Relaxed structures from a DFT study of an O vacancy near the interface of SiO2 on Si(110)

They can include metastable forms and reference structures, such as a clean host or a free molecule. Learned potentials proposed many of the starting structures, and made any amorphous part.

A periodic cell (H6O72Si152, charge +2), relaxed in r2SCAN:
230
Lattice="10.8886 0 0 0 11.5491 0 -0.1241 0.8352 31.0585" pbc="T T T"
Si 1.507 4.18 0.422
Si 1.515 0.338 0.569
Si 7.926 2.167 0.632
Si 7.972 6.103 0.625
Si 2.883 2.264 0.703
Si 2.867 6.094 0.677
Si 1.435 7.963 0.711
Si 2.757 9.901 0.713
Si 6.607 0.227 0.813
Si 6.678 4.16 0.839
Si 6.694 8.062 0.847
Si 8.08 9.947 0.76
Si 9.504 2.226 2.422
Si 0.031 4.141 2.362
Si 9.52 6.073 2.44
Si 0.031 0.319 2.464
Si -0.003 7.986 2.577
Si 9.538 9.947 2.593
Si 4.024 2.242 2.745
Si 4.069 6.079 2.692
Si 4.005 9.913 2.698
Si 5.344 0.279 2.754
Si 5.395 4.137 2.763
Si 5.398 8.012 2.772
Si 8.19 2.214 4.435
Si 1.279 4.153 4.42
Si 8.191 6.055 4.441
Si 1.292 0.307 4.484
Si 2.655 6.056 4.548
Si 1.294 7.991 4.544
Si 8.183 9.924 4.534
Si 6.81 0.306 4.566
Si 2.638 2.222 4.595
Si 6.825 4.147 4.585
Si 6.832 7.998 4.596
Si 2.642 9.91 4.58
Si 10.858 0.283 6.439
Si 9.495 2.221 6.404
Si 10.857 4.135 6.391
Si 9.491 6.069 6.415
Si 5.425 0.29 6.473
Si 4.048 2.227 6.478
Si 5.433 4.132 6.482
Si 4.051 6.064 6.454
Si 5.427 7.98 6.487
Si 10.852 7.978 6.477
Si 4.052 9.922 6.471
Si 9.498 9.922 6.476
Si 8.142 2.202 8.345
Si 1.328 4.142 8.334
Si 8.136 6.052 8.349
Si 1.334 0.292 8.37
Si 6.767 0.292 8.398
Si 2.7 2.206 8.398
Si 6.771 4.139 8.406
Si 2.704 6.052 8.381
Si 1.334 7.989 8.395
Si 6.764 7.989 8.419
Si 2.705 9.902 8.406
Si 8.134 9.901 8.394
Si 4.046 2.211 10.326
Si 9.496 2.209 10.272
Si -0.026 4.126 10.268
Si 5.418 4.122 10.33
Si 4.05 6.061 10.315
Si 9.493 6.065 10.276
Si -0.019 7.973 10.325
Si 4.047 9.91 10.346
Si 9.497 9.908 10.312
Si -0.022 11.819 10.304
Si 5.417 11.821 10.327
Si 5.419 7.974 10.352
Si 2.681 2.19 12.241
Si 8.139 2.191 12.2
Si 1.325 4.137 12.203
Si 6.777 4.132 12.247
Si 2.698 6.047 12.235
Si 8.14 6.05 12.201
Si 8.153 9.893 12.243
Si 1.321 11.821 12.244
Si 6.776 11.822 12.242
Si 1.327 7.982 12.268
Si 6.774 7.991 12.285
Si 2.698 9.893 12.283
Si 4.056 2.184 14.144
Si 9.511 2.193 14.103
Si -0.028 4.115 14.128
Si 4.075 6.068 14.146
Si 9.492 6.062 14.12
Si 5.408 4.103 14.169
Si -0.022 7.968 14.204
Si 5.415 7.985 14.224
Si 4.028 9.905 14.242
Si 9.49 9.893 14.181
Si -0.025 11.809 14.18
Si 5.416 11.812 14.166
Si 8.206 2.189 16.035
Si 1.446 4.103 15.965
Si 8.067 6.041 15.979
Si 2.71 6.053 16.042
Si 2.763 2.151 16.093
Si 6.774 4.09 16.078
Si 8.076 9.891 16.064
Si 1.307 11.841 16.128
Si 6.777 11.85 16.075
Si 1.295 7.965 16.174
Si 6.696 7.983 16.211
Si 2.668 9.892 16.197
Si 9.494 5.938 17.802
Si 9.618 2.319 17.943
Si 0.164 4.178 17.873
Si 4.112 2.17 18.039
Si 5.446 4.101 18.045
Si 4.011 5.971 17.992
Si 10.685 7.945 18.021
Si 9.405 9.938 17.978
Si 5.461 11.785 18.028
Si -0.065 11.805 18.073
Si 5.274 7.919 18.185
Si 3.987 9.966 18.19
O 8.55 2.76 19.116
O 8.552 5.519 19.089
H 3.2 2.164 19.221
O 0.984 4.327 19.302
O 3.073 5.925 19.335
O 8.492 10.012 19.346
O 6.45 11.703 19.335
O 6.353 4.137 19.425
O 0.859 11.598 19.413
O 6.069 7.631 19.608
O 3.122 10.276 19.564
Si 7.946 4.147 19.715
Si 1.885 5.309 20.239
Si 0.27 7.91 20.322
Si 7.42 10.801 20.268
Si 1.761 10.653 20.384
O 1.013 6.546 20.805
O 1.05 9.256 20.766
H 9.82 7.939 20.935
Si 6.079 8.148 21.143
O 6.593 9.685 21.092
O 8.365 4.151 21.241
O 8.136 11.814 21.295
O 2.473 4.477 21.473
O 4.598 8.144 21.809
O 1.955 11.458 21.752
O 6.99 7.188 22.092
O 4.952 3.97 22.309
O 3.112 2.081 22.415
Si 3.366 3.674 22.533
O 6.676 2.039 22.656
Si 8.751 4.625 22.719
Si 7.72 0.819 22.763
O 9.217 6.185 22.792
Si 2.083 0.965 22.972
Si 6.113 3.403 23.304
O 9.965 3.722 23.253
Si 8.13 7.302 23.262
O 0.711 1.693 23.422
Si 4.408 8.298 23.418
O 8.387 8.911 23.385
O 7.356 4.416 23.535
O 6.967 11.19 23.546
O 9.037 1.259 23.561
O 3.161 9.247 23.756
Si 10.21 2.284 23.962
O 5.79 8.916 24.021
O 2.997 4.07 24.069
O 4.073 6.84 24.058
Si 7.191 9.729 24.161
O 2.643 11.733 24.278
O 0.743 10.017 24.64
O 5.397 3.167 24.748
O 7.912 6.929 24.84
H 0.335 9.167 24.819
Si 2.342 10.215 24.765
Si 3.993 3.744 25.319
O 10.131 2.528 25.571
Si 3.683 6.604 25.619
O 7.575 9.935 25.718
O 2.082 6.69 25.902
O 8.862 4.812 26.021
O 4.215 5.151 26.101
Si 8.813 6.425 26.086
O 10.379 6.904 26.1
H 6.684 0.725 26.297
O 3.32 2.629 26.261
O 2.822 9.924 26.293
O 4.42 7.802 26.407
Si 9.443 3.463 26.693
Si 6.758 10.889 26.757
O 5.28 10.292 26.928
Si 0.863 6.704 26.979
Si 4.078 9.248 27.053
O 8.122 7.016 27.423
O 8.202 2.755 27.467
O 1.356 1.364 27.57
Si 2.63 2.352 27.68
O 10.498 3.854 27.861
O 1.036 8.018 27.922
O 7.48 10.819 28.208
O 2.183 3.789 28.306
O 9.882 11.977 28.306
Si 0.857 4.744 28.392
O 9.706 9.376 28.467
O 3.87 8.908 28.628
O 3.678 1.574 28.651
O 7.397 4.941 28.744
Si 0.563 12.069 28.69
Si 7.486 3.343 28.788
Si 7.419 6.541 28.782
O 1.144 10.55 28.8
Si 8.943 10.761 28.836
O 5.962 2.824 28.861
O 5.911 7.128 28.89
Si 0.365 9.12 28.874
Si 4.767 8.006 29.625
Si 4.788 2.107 29.685
O 0.653 5.08 29.992
O 0.674 1.24 30.147
O 8.333 2.918 30.121
O 8.303 6.998 30.085
O 3.761 7.024 30.439
O 0.399 8.62 30.415
O 8.852 10.868 30.45
O 5.462 0.924 30.569
O 5.515 9.011 30.648
H 3.561 10.712 30.619
O 4.017 3.127 30.688
H 5.598 5.053 30.766

A periodic cell (H6O72Si152, charge +1, net moment 1 μB), relaxed in r2SCAN:
230
Lattice="10.8886 0 0 0 11.5491 0 -0.1241 0.8352 31.0585" pbc="T T T"
Si 7.97 2.178 0.617
Si 1.582 3.994 0.597
Si 8.003 6.084 0.646
Si 2.893 5.993 0.676
Si 1.497 7.873 0.696
Si 6.669 0.222 0.81
Si 2.973 2.119 0.818
Si 2.788 9.833 0.77
Si 8.147 9.978 0.775
Si 1.59 0.243 0.94
Si 6.705 4.139 0.868
Si 6.771 8.063 0.878
Si 9.533 2.189 2.453
Si 0.071 4.093 2.469
Si 9.562 6.021 2.46
Si 0.025 0.284 2.641
Si 0.035 7.94 2.557
Si 9.581 9.89 2.624
Si 4.117 6.023 2.697
Si 4.078 9.847 2.728
Si 5.418 0.224 2.766
Si 4.138 2.179 2.812
Si 5.453 4.11 2.812
Si 5.467 7.965 2.804
Si 8.222 2.182 4.472
Si 1.337 4.112 4.497
Si 8.245 6.021 4.482
Si 1.342 7.952 4.54
Si 6.871 0.248 4.588
Si 1.333 0.267 4.602
Si 2.684 2.188 4.624
Si 6.883 4.111 4.628
Si 2.7 6.034 4.562
Si 6.883 7.939 4.64
Si 2.683 9.883 4.595
Si 8.223 9.872 4.567
Si 9.539 2.183 6.44
Si 0.006 4.109 6.446
Si 9.547 6.034 6.447
Si 0.001 0.261 6.526
Si 5.461 0.26 6.483
Si 4.096 2.189 6.503
Si 5.465 4.112 6.508
Si 4.091 6.03 6.474
Si 0.009 7.956 6.483
Si 5.459 7.953 6.515
Si 4.093 9.882 6.488
Si 9.546 9.88 6.506
Si 1.378 0.262 8.429
Si 6.804 0.261 8.41
Si 2.735 2.188 8.42
Si 8.162 2.188 8.364
Si 1.373 4.109 8.372
Si 6.807 4.114 8.427
Si 2.734 6.034 8.399
Si 8.163 6.039 8.367
Si 1.379 7.96 8.402
Si 6.801 7.959 8.441
Si 2.738 9.885 8.421
Si 8.16 9.882 8.411
Si 4.083 2.189 10.343
Si 9.526 2.187 10.287
Si -0.006 4.116 10.285
Si 5.44 4.116 10.343
Si 4.082 6.04 10.33
Si 9.527 6.044 10.284
Si 0.006 7.964 10.324
Si 9.531 9.884 10.324
Si -0.003 11.811 10.334
Si 5.44 11.811 10.331
Si 5.441 7.964 10.364
Si 4.083 9.887 10.355
Si 2.695 2.189 12.244
Si 8.156 2.187 12.207
Si 1.347 4.122 12.212
Si 2.711 6.044 12.242
Si 8.162 6.048 12.205
Si 8.173 9.886 12.248
Si 6.807 11.803 12.241
Si 6.805 4.119 12.252
Si 1.352 7.97 12.266
Si 6.802 7.975 12.288
Si 2.712 9.892 12.279
Si 1.345 11.807 12.262
Si 4.081 2.176 14.137
Si 9.529 2.184 14.109
Si -0.02 4.117 14.125
Si 9.513 6.057 14.118
Si 5.428 11.814 14.15
Si 5.419 4.107 14.161
Si 4.091 6.062 14.151
Si -0.01 7.973 14.199
Si 5.421 7.989 14.213
Si 4.047 9.9 14.229
Si 9.505 9.883 14.19
Si -0.017 11.808 14.184
Si 1.464 4.101 15.948
Si 8.205 2.188 16.031
Si 2.717 6.061 16.047
Si 8.07 6.055 15.969
Si 2.772 2.16 16.075
Si 6.793 4.09 16.062
Si 8.075 9.895 16.072
Si 1.325 11.846 16.123
Si 6.781 11.845 16.066
Si 1.314 7.97 16.163
Si 6.697 7.981 16.197
Si 2.677 9.903 16.183
Si 0.151 4.187 17.821
Si 9.501 5.949 17.775
Si 9.621 2.325 17.926
Si 4.117 2.186 18.019
Si 5.459 4.109 18.011
Si 4.02 5.966 17.991
Si 10.69 7.962 18.008
Si 9.409 9.957 17.977
Si -0.062 11.818 18.047
Si 5.459 11.808 18.012
Si 5.257 7.938 18.151
Si 3.988 9.984 18.171
O 8.596 2.776 19.149
O 8.568 5.541 19.084
H 3.219 2.196 19.216
O 0.956 4.33 19.271
O 6.448 11.754 19.338
O 6.363 4.137 19.403
O 3.114 5.868 19.369
O 8.534 10.091 19.387
O 0.827 11.588 19.426
O 6.061 7.696 19.598
O 3.117 10.28 19.568
Si 7.954 4.167 19.681
Si 1.875 5.274 20.206
Si 0.291 7.886 20.288
Si 7.433 10.877 20.261
Si 1.742 10.635 20.354
O 1.046 6.531 20.808
O 1.057 9.236 20.799
H 9.855 7.909 20.94
Si 6.069 8.239 21.103
O 6.615 9.759 21.112
O 8.311 4.212 21.234
O 8.103 11.899 21.331
O 2.391 4.365 21.439
O 4.591 8.259 21.806
O 1.9 11.44 21.757
O 6.937 7.272 22.094
O 4.881 3.971 22.293
O 3.102 2.018 22.548
Si 3.304 3.639 22.522
O 6.613 2.097 22.74
Si 8.698 4.706 22.69
Si 7.675 0.894 22.79
O 9.167 6.263 22.822
Si 1.95 0.965 22.945
O 9.911 3.812 23.238
O 0.611 1.77 23.331
Si 6.06 3.498 23.311
Si 8.056 7.357 23.264
Si 4.45 8.35 23.407
O 8.399 8.957 23.428
O 7.308 4.507 23.517
O 8.978 1.338 23.624
O 6.95 11.245 23.579
O 3.194 9.311 23.795
Si 10.152 2.391 23.955
O 2.912 4.105 24.034
O 4.09 6.9 24.045
O 5.793 8.982 24.06
Si 7.198 9.791 24.186
O 2.215 11.654 24.331
H 0.134 9.42 24.425
O 5.361 3.386 24.775
O 7.723 6.97 24.824
Si 2.399 10.177 24.862
O 0.848 9.353 25.082
Si 3.894 3.825 25.301
O 10.153 2.659 25.56
Si 3.565 6.704 25.572
O 1.949 7.003 25.66
O 7.619 9.999 25.736
O 10.174 7.394 25.766
O 9.061 5.029 25.992
Si 8.744 6.606 26.028
O 3.909 5.232 26.117
O 3.362 2.6 26.185
Si 0.734 7.915 26.15
H 6.698 0.765 26.35
O 4.327 7.832 26.428
O 2.852 9.997 26.381
Si 9.492 3.63 26.684
Si 6.771 10.922 26.788
O 5.298 10.293 26.869
Si 4.116 9.268 27.134
O 1.473 1.131 27.286
O 8.211 2.933 27.398
O 8.152 7.113 27.428
Si 2.727 2.141 27.579
O 0.947 8.406 27.65
O 10.555 3.992 27.846
O 9.779 11.945 28.04
O 2.166 3.462 28.345
O 7.413 10.798 28.262
O 3.821 1.384 28.51
Si 0.435 12.224 28.454
O 9.652 9.407 28.555
O 7.307 5.013 28.657
O 3.898 8.958 28.691
O 5.956 2.824 28.822
Si 7.454 3.421 28.755
Si 7.434 6.602 28.788
Si 8.9 10.817 28.843
O 5.946 7.239 28.869
Si 0.336 9.271 28.903
Si 0.681 3.522 29.01
O 0.971 10.779 28.997
O 0.378 1.964 29.458
Si 4.826 1.998 29.637
Si 4.79 8.022 29.695
O 8.334 3.004 30.063
O 8.339 6.97 30.086
O 0.61 4.566 30.23
O 0.58 8.533 30.294
O 3.79 6.984 30.425
O 8.904 11.046 30.434
O 5.582 0.868 30.511
O 3.951 2.923 30.633
H 3.533 10.764 30.635
O 5.521 9.017 30.722
H 5.607 5.003 30.8

A periodic cell (H6O72Si152, charge +1, net moment 1 μB), relaxed in r2SCAN:
230
Lattice="10.8886 0 0 0 11.5491 0 -0.1241 0.8352 31.0585" pbc="T T T"
Si 1.557 0.308 0.641
Si 7.99 2.179 0.634
Si 1.581 4.092 0.583
Si 2.917 6.038 0.717
Si 8.012 6.096 0.65
Si 1.489 7.89 0.661
Si 2.777 9.862 0.713
Si 6.683 0.227 0.821
Si 2.973 2.195 0.76
Si 6.723 4.145 0.849
Si 8.111 9.936 0.831
Si 6.737 8.042 0.895
Si 9.549 2.201 2.448
Si 0.061 0.302 2.509
Si 0.073 4.114 2.458
Si 9.567 6.041 2.456
Si 0.039 7.96 2.539
Si 9.591 9.913 2.632
Si 4.116 6.045 2.727
Si 4.042 9.885 2.701
Si 5.397 0.252 2.753
Si 4.101 2.205 2.788
Si 5.444 4.122 2.781
Si 5.425 7.995 2.801
Si 1.333 0.284 4.52
Si 8.22 2.194 4.457
Si 1.326 4.125 4.491
Si 8.226 6.042 4.46
Si 1.335 7.967 4.527
Si 6.855 0.268 4.576
Si 2.677 2.206 4.617
Si 6.873 4.121 4.599
Si 2.686 6.045 4.573
Si 6.871 7.971 4.617
Si 2.674 9.899 4.582
Si 8.221 9.9 4.564
Si 9.528 2.194 6.426
Si -0.011 4.123 6.433
Si 9.528 6.049 6.43
Si -0.004 0.275 6.462
Si 5.454 0.274 6.476
Si 4.09 2.201 6.494
Si 5.462 4.122 6.487
Si 4.088 6.043 6.472
Si -0.004 7.968 6.467
Si 5.454 7.969 6.499
Si 4.086 9.897 6.474
Si 9.538 9.897 6.499
Si 1.368 0.271 8.383
Si 6.795 0.27 8.403
Si 2.724 2.198 8.405
Si 8.155 2.196 8.354
Si 1.36 4.121 8.358
Si 6.799 4.122 8.41
Si 2.726 6.044 8.392
Si 8.153 6.05 8.356
Si 1.368 7.968 8.388
Si 6.793 7.971 8.428
Si 2.727 9.895 8.403
Si 8.153 9.894 8.405
Si 4.07 2.195 10.329
Si 9.518 2.192 10.277
Si -0.016 4.123 10.275
Si 5.43 4.121 10.326
Si 4.073 6.046 10.322
Si 9.517 6.05 10.275
Si -0.003 7.969 10.312
Si 4.071 9.893 10.341
Si 9.524 9.89 10.316
Si -0.01 11.817 10.301
Si 5.429 11.818 10.322
Si 5.431 7.971 10.351
Si 2.684 2.191 12.232
Si 8.147 2.189 12.198
Si 1.336 4.126 12.203
Si 6.795 4.122 12.236
Si 2.702 6.047 12.235
Si 8.152 6.051 12.197
Si 8.164 9.89 12.239
Si 1.334 11.81 12.238
Si 6.796 11.806 12.232
Si 1.342 7.972 12.257
Si 6.791 7.979 12.276
Si 2.702 9.895 12.267
Si 4.07 2.174 14.125
Si 9.519 2.184 14.103
Si -0.031 4.117 14.116
Si 5.409 4.106 14.143
Si 4.08 6.062 14.144
Si 9.501 6.057 14.115
Si 5.419 11.813 14.143
Si -0.021 7.973 14.19
Si 5.412 7.989 14.204
Si 4.036 9.899 14.218
Si 9.494 9.883 14.181
Si -0.027 11.807 14.165
Si 1.451 4.098 15.942
Si 8.197 2.185 16.03
Si 6.782 4.084 16.042
Si 8.06 6.049 15.971
Si 2.703 6.059 16.041
Si 2.76 2.156 16.061
Si 8.067 9.892 16.067
Si 1.314 11.843 16.108
Si 6.772 11.841 16.06
Si 1.3 7.966 16.157
Si 6.688 7.977 16.19
Si 2.666 9.9 16.172
Si 0.143 4.179 17.82
Si 9.486 5.937 17.784
Si 9.611 2.32 17.932
Si 4.103 2.177 18.004
Si 5.443 4.099 17.982
Si 4.009 5.957 17.983
Si 10.676 7.952 18.004
Si 9.404 9.953 17.972
Si -0.066 11.812 18.038
Si 5.45 11.801 18.007
Si 5.247 7.929 18.144
Si 3.981 9.975 18.159
O 8.571 5.525 19.105
H 3.207 2.194 19.202
O 8.6 2.769 19.166
O 0.953 4.317 19.266
O 6.439 11.747 19.334
O 6.349 4.123 19.369
O 3.115 5.847 19.369
O 8.535 10.097 19.383
O 0.826 11.578 19.416
O 6.05 7.691 19.592
O 3.111 10.264 19.556
Si 7.931 4.154 19.686
Si 1.873 5.258 20.205
Si 0.283 7.869 20.284
Si 1.737 10.618 20.343
Si 7.428 10.876 20.258
O 1.046 6.518 20.802
O 1.046 9.223 20.786
H 9.85 7.885 20.944
Si 6.06 8.236 21.097
O 6.622 9.748 21.105
O 8.208 4.196 21.255
O 8.09 11.898 21.334
O 2.383 4.347 21.441
O 1.906 11.414 21.749
O 4.582 8.28 21.797
O 6.909 7.26 22.096
O 4.858 3.95 22.332
Si 3.278 3.618 22.537
O 3.084 1.996 22.559
Si 8.64 4.663 22.708
Si 7.657 0.87 22.8
O 6.575 2.054 22.763
O 9.119 6.217 22.83
Si 1.932 0.935 22.94
O 9.876 3.772 23.208
O 0.583 1.734 23.294
Si 8.024 7.326 23.271
Si 6.019 3.444 23.356
Si 4.448 8.341 23.4
O 8.387 8.919 23.444
O 8.953 1.314 23.646
O 7.275 4.442 23.578
O 6.944 11.21 23.578
O 3.186 9.288 23.804
Si 10.14 2.364 23.941
O 2.864 4.078 24.047
O 4.109 6.875 24.009
O 5.783 8.966 24.074
Si 7.194 9.765 24.201
O 2.179 11.627 24.334
H 0.119 9.432 24.473
O 5.284 3.292 24.805
O 7.686 6.929 24.829
Si 2.395 10.155 24.874
O 0.85 9.32 25.103
Si 3.831 3.792 25.325
O 10.191 2.648 25.54
Si 3.567 6.681 25.529
O 1.945 6.953 25.561
O 10.158 7.352 25.695
O 7.622 9.985 25.747
O 9.07 4.999 25.998
Si 8.734 6.572 26.014
O 3.914 5.221 26.101
Si 0.727 7.831 26.097
H 6.641 0.734 26.335
O 3.21 2.655 26.268
O 4.302 7.817 26.394
O 2.879 10.004 26.387
Si 9.557 3.61 26.684
Si 6.788 10.908 26.81
O 5.343 10.226 26.966
Si 4.118 9.234 27.143
O 8.302 2.904 27.429
O 8.175 7.104 27.421
O 1.385 1.343 27.626
O 0.941 8.23 27.621
Si 2.678 2.302 27.746
O 10.648 3.956 27.824
O 7.503 10.873 28.252
O 9.892 12.016 28.361
O 2.274 3.674 28.512
O 9.701 9.418 28.488
O 3.817 1.512 28.585
Si 0.981 4.662 28.629
O 7.427 5.001 28.685
O 3.877 8.877 28.687
O 6.031 2.844 28.83
Si 7.545 3.405 28.778
Si 7.463 6.596 28.788
Si 0.37 9.155 28.842
O 1.143 10.58 28.839
Si 0.569 12.105 28.773
O 5.947 7.175 28.851
Si 8.956 10.803 28.909
Si 4.884 2.076 29.672
Si 4.806 7.976 29.687
O 8.39 2.97 30.098
O 8.338 7.027 30.088
O 0.698 1.272 30.21
O 0.611 4.88 30.197
O 0.56 8.469 30.274
O 5.597 0.899 30.519
O 3.824 6.958 30.466
O 8.898 10.856 30.508
H 3.583 10.722 30.618
O 4.068 3.036 30.686
O 5.558 8.994 30.677
H 5.656 5.03 30.761

A periodic cell (H6O72Si152, charge +1, net moment 1 μB), relaxed in r2SCAN:
230
Lattice="10.8886 0 0 0 11.5491 0 -0.1241 0.8352 31.0585" pbc="T T T"
Si 1.509 4.18 0.437
Si 1.518 0.339 0.585
Si 7.97 6.107 0.637
Si 7.923 2.171 0.652
Si 2.881 2.268 0.718
Si 2.862 6.099 0.691
Si 1.436 7.965 0.72
Si 2.756 9.904 0.729
Si 6.61 0.227 0.828
Si 8.077 9.948 0.774
Si 6.679 4.161 0.853
Si 6.696 8.061 0.856
Si 9.507 2.227 2.437
Si 0.03 4.145 2.375
Si 9.522 6.074 2.448
Si 0.028 0.324 2.475
Si -0.005 7.991 2.584
Si 9.539 9.947 2.604
Si 4.07 6.079 2.703
Si 4.009 9.914 2.712
Si 5.344 0.284 2.766
Si 4.027 2.244 2.757
Si 5.394 4.143 2.776
Si 5.396 8.017 2.779
Si 8.191 2.22 4.45
Si 1.283 4.154 4.434
Si 1.294 0.308 4.495
Si 8.192 6.061 4.451
Si 8.182 9.929 4.544
Si 6.814 0.307 4.577
Si 2.637 2.229 4.605
Si 6.829 4.148 4.594
Si 2.655 6.063 4.558
Si 1.297 7.993 4.552
Si 6.835 7.999 4.602
Si 2.641 9.917 4.59
Si 10.859 0.291 6.449
Si 9.5 2.222 6.416
Si 10.857 4.142 6.403
Si 9.495 6.071 6.424
Si 5.426 0.297 6.482
Si 4.052 2.228 6.486
Si 5.435 4.139 6.49
Si 4.055 6.066 6.462
Si 5.429 7.986 6.492
Si 10.854 7.985 6.484
Si 4.056 9.923 6.478
Si 9.502 9.924 6.484
Si 1.334 4.144 8.343
Si 1.341 0.294 8.377
Si 6.772 0.295 8.406
Si 2.703 2.214 8.405
Si 8.142 2.21 8.354
Si 6.775 4.141 8.413
Si 2.707 6.059 8.389
Si 8.136 6.061 8.358
Si 1.341 7.991 8.399
Si 6.769 7.991 8.424
Si 2.708 9.909 8.412
Si 8.135 9.909 8.4
Si -0.02 0.278 10.307
Si 5.418 0.281 10.332
Si 4.052 2.213 10.332
Si 9.502 2.211 10.278
Si -0.025 4.134 10.275
Si 5.42 4.13 10.336
Si 4.056 6.063 10.321
Si 9.499 6.067 10.28
Si -0.016 7.981 10.328
Si 9.505 9.909 10.314
Si 5.422 7.982 10.356
Si 4.054 9.912 10.35
Si 2.682 2.2 12.244
Si 8.143 2.198 12.204
Si 1.329 4.139 12.209
Si 2.699 6.055 12.239
Si 8.145 6.058 12.207
Si 8.157 9.9 12.243
Si 1.327 11.824 12.246
Si 6.785 11.822 12.244
Si 6.784 4.134 12.251
Si 1.333 7.985 12.269
Si 6.782 7.993 12.286
Si 2.7 9.902 12.285
Si 4.065 2.185 14.144
Si 9.517 2.194 14.107
Si -0.026 4.121 14.134
Si 4.081 6.07 14.148
Si 9.499 6.064 14.125
Si 5.412 4.111 14.17
Si -0.019 7.976 14.204
Si 5.417 7.993 14.223
Si 4.035 9.908 14.24
Si 9.496 9.895 14.18
Si -0.021 11.814 14.18
Si 5.419 11.82 14.164
Si 8.207 2.193 16.037
Si 1.455 4.103 15.968
Si 2.715 6.059 16.043
Si 8.072 6.05 15.986
Si 2.768 2.157 16.09
Si 6.783 4.093 16.077
Si 8.077 9.899 16.062
Si 1.316 11.843 16.129
Si 6.778 11.85 16.077
Si 1.305 7.967 16.17
Si 6.701 7.986 16.208
Si 2.674 9.897 16.198
Si 9.503 5.939 17.804
Si 9.625 2.322 17.941
Si 0.169 4.183 17.871
Si 4.119 2.175 18.036
Si 5.453 4.106 18.038
Si 4.02 5.973 17.988
Si 10.691 7.954 18.016
Si 9.411 9.941 17.969
Si 5.458 11.789 18.031
Si -0.063 11.81 18.068
Si 5.28 7.923 18.182
Si 3.988 9.965 18.196
O 8.563 2.763 19.124
O 8.564 5.524 19.099
H 3.207 2.182 19.22
O 0.989 4.327 19.307
O 3.085 5.924 19.338
O 8.501 10.018 19.345
O 6.449 11.706 19.344
O 6.36 4.139 19.422
O 0.851 11.597 19.421
O 6.084 7.63 19.605
O 3.112 10.264 19.575
Si 7.953 4.15 19.712
Si 1.893 5.312 20.234
Si 0.271 7.907 20.309
Si 7.426 10.802 20.262
Si 1.751 10.65 20.385
O 1.026 6.552 20.804
O 1.028 9.262 20.794
H 9.823 7.922 20.93
Si 6.099 8.145 21.137
O 6.607 9.684 21.095
O 8.356 4.152 21.245
O 8.144 11.81 21.299
O 2.479 4.484 21.476
O 4.619 8.133 21.809
O 1.93 11.449 21.768
O 7.014 7.192 22.091
O 4.958 3.961 22.311
O 3.107 2.081 22.405
Si 3.369 3.675 22.531
O 6.688 2.034 22.669
Si 8.751 4.621 22.72
Si 7.727 0.811 22.765
O 9.23 6.177 22.801
Si 2.088 0.967 22.976
O 9.961 3.708 23.25
Si 6.118 3.398 23.309
Si 8.147 7.299 23.267
O 0.714 1.684 23.446
Si 4.427 8.293 23.415
O 8.412 8.911 23.39
O 7.358 4.415 23.54
O 6.976 11.18 23.548
O 9.051 1.236 23.566
O 3.195 9.267 23.737
H 0.329 9.669 23.935
Si 10.208 2.28 23.973
O 5.813 8.9 24.024
O 3.003 4.062 24.069
O 4.07 6.843 24.058
Si 7.208 9.721 24.168
O 2.657 11.731 24.275
O 5.4 3.16 24.751
O 7.917 6.928 24.841
O 0.785 9.863 24.756
Si 2.365 10.206 24.766
Si 3.998 3.742 25.323
O 10.12 2.529 25.578
Si 3.68 6.604 25.621
O 7.589 9.934 25.722
O 2.085 6.67 25.907
O 8.824 4.798 26.026
O 4.229 5.153 26.095
Si 8.804 6.413 26.097
O 10.371 6.856 26.125
H 6.693 0.718 26.294
O 3.321 2.633 26.267
O 2.84 9.948 26.296
O 4.414 7.808 26.403
Si 9.434 3.465 26.706
Si 6.771 10.885 26.763
O 5.296 10.283 26.93
Si 0.864 6.709 26.983
Si 4.083 9.252 27.06
O 8.102 7.013 27.424
O 8.207 2.746 27.489
O 1.356 1.371 27.576
Si 2.631 2.357 27.69
O 10.5 3.871 27.856
O 1.043 8.024 27.92
O 7.489 10.823 28.213
O 2.184 3.794 28.309
O 9.887 11.98 28.319
Si 0.861 4.756 28.401
O 9.711 9.379 28.474
O 3.874 8.91 28.632
O 3.682 1.577 28.655
O 7.398 4.937 28.747
Si 0.57 12.073 28.701
Si 7.486 3.34 28.806
Si 7.412 6.538 28.792
O 1.151 10.554 28.795
Si 8.95 10.762 28.85
O 5.961 2.825 28.87
O 5.902 7.121 28.896
Si 0.373 9.124 28.874
Si 4.765 8.006 29.637
Si 4.787 2.108 29.699
O 0.655 5.077 30.002
O 8.332 2.917 30.138
O 8.298 6.997 30.09
O 0.685 1.242 30.155
O 3.755 7.029 30.447
O 0.409 8.628 30.415
O 8.852 10.866 30.461
O 5.463 0.928 30.579
O 5.521 9.013 30.649
H 3.556 10.71 30.632
O 4.01 3.128 30.694
H 5.6 5.056 30.778
